Relaxed surfaces of TiMn2B4 (Immm)

Miller indices refer to the conventional cell with roughly a = 3.0 Å, b = 3.1 Å, c = 12.8 Å. A slab's termination, or an adsorbate's site, needn't be the most stable one. Unless it was free, the lattice is the bulk crystal's, which may come from another functional.

A (112) slab (24 B, 12 Mn and 6 Ti atoms, net moment 29.3 μB), relaxed in r2SCAN:
42
Lattice="4.307 0 0 -0.094 6.7733 0 0 0 25.7755" pbc="T T F"
B 1.142 1.431 7.451
Mn 3.246 1.922 7.536
B 0.022 5.208 7.546
Ti 2.138 6.064 7.787
B 0.091 0.118 7.884
Mn 1.088 3.453 8.086
B 3.262 4.041 8.163
B 3.384 0.683 9.357
B 2.249 4.566 9.534
Mn 1.204 1.247 9.575
Ti 0.098 5.412 9.847
Mn 3.367 2.78 10.09
B 2.245 6.242 10.085
B 1.216 3.32 10.273
B 1.321 0.027 11.432
Mn 3.466 0.575 11.605
B 0.188 3.884 11.593
Ti 2.343 4.724 11.869
Mn 1.31 2.099 12.126
B 0.188 5.562 12.144
B 3.464 2.638 12.308
B 3.466 6.125 13.467
B 2.435 3.201 13.632
Mn 1.314 6.664 13.65
Ti 0.28 4.039 13.906
Mn 3.558 1.415 14.171
B 2.436 4.879 14.183
B 1.397 1.963 14.343
B 1.407 5.443 15.503
B 0.379 2.521 15.691
Mn 3.563 5.983 15.685
Ti 2.526 3.351 15.928
Mn 1.513 0.743 16.201
B 0.375 4.197 16.241
B 3.641 1.307 16.418
B 3.668 4.722 17.612
Mn 1.536 5.31 17.689
B 2.626 1.872 17.892
Ti 0.486 2.699 17.988
Mn 3.779 0.067 18.239
B 2.602 3.555 18.23
B 1.575 0.559 18.325

A (001) slab (8 B, 4 Mn and 2 Ti atoms, net moment 12.1 μB), relaxed in r2SCAN:
14
Lattice="2.9783 0 0 0 3.1113 0 0 0 25.9367" pbc="T T F"
Mn 1.489 0 7.307
B 0 1.556 7.94
B 1.489 1.556 8.877
Ti 0 0 9.754
B 1.489 1.556 10.641
B 0 1.556 11.591
Mn 1.489 0 12.162
Mn 0 1.556 13.775
B 1.489 0 14.346
B 0 0 15.296
Ti 1.489 1.556 16.183
B 0 0 17.06
B 1.489 0 17.996
Mn 0 1.556 18.63

A (110) slab (40 B, 20 Mn and 10 Ti atoms, net moment 50.1 μB), relaxed in r2SCAN:
70
Lattice="4.307 0 0 0 12.8451 0 0 0 25.4573" pbc="T T F"
B 0.016 5.589 7.431
Ti 2.131 6.423 7.44
B 0.016 7.256 7.431
Mn 3.232 2.44 8.411
B 3.253 4.646 8.383
B 3.253 8.199 8.383
Mn 3.232 10.405 8.411
B 1.134 1.944 8.486
Mn 1.082 4.057 8.485
Mn 1.082 8.788 8.485
B 1.134 10.901 8.486
B 0.09 0.883 9.332
B 0.09 11.962 9.332
Ti 2.225 0 9.406
B 2.243 5.547 9.547
B 2.243 7.298 9.547
Ti 0.086 6.423 9.598
B 3.386 1.824 10.531
B 3.386 11.022 10.531
Mn 1.207 2.423 10.572
Mn 3.373 4.029 10.613
B 1.216 4.594 10.632
B 1.216 8.251 10.632
Mn 3.373 8.816 10.613
Mn 1.207 10.422 10.572
Ti 0.191 0 11.571
B 2.337 0.88 11.576
B 2.337 11.965 11.576
B 0.19 5.543 11.719
Ti 2.337 6.423 11.725
B 0.19 7.302 11.719
B 1.315 1.831 12.684
Mn 3.459 2.403 12.697
Mn 3.459 10.442 12.697
B 1.315 11.015 12.684
Mn 1.318 4.019 12.76
B 3.462 4.592 12.773
B 3.462 8.253 12.773
Mn 1.318 8.826 12.76
Ti 2.44 0 13.733
B 0.28 0.88 13.738
B 0.28 11.965 13.738
B 2.44 5.542 13.882
Ti 0.279 6.423 13.886
B 2.44 7.303 13.882
B 3.561 1.829 14.825
Mn 1.404 2.394 14.844
Mn 1.404 10.451 14.844
B 3.561 11.016 14.825
Mn 3.57 4 14.885
B 1.391 4.599 14.926
B 1.391 8.246 14.926
Mn 3.57 8.846 14.885
Ti 0.384 0 15.859
B 2.534 0.876 15.91
B 2.534 11.969 15.91
B 0.38 5.54 16.126
Ti 2.552 6.423 16.051
B 0.38 7.305 16.126
Mn 3.695 2.365 16.973
Mn 1.545 3.983 17.046
B 3.643 4.479 16.971
B 3.643 8.366 16.971
Mn 1.545 8.862 17.046
Mn 3.695 10.48 16.973
B 1.524 1.776 17.075
B 1.524 11.069 17.075
Ti 2.646 0 18.017
B 0.454 0.833 18.026
B 0.454 12.012 18.026
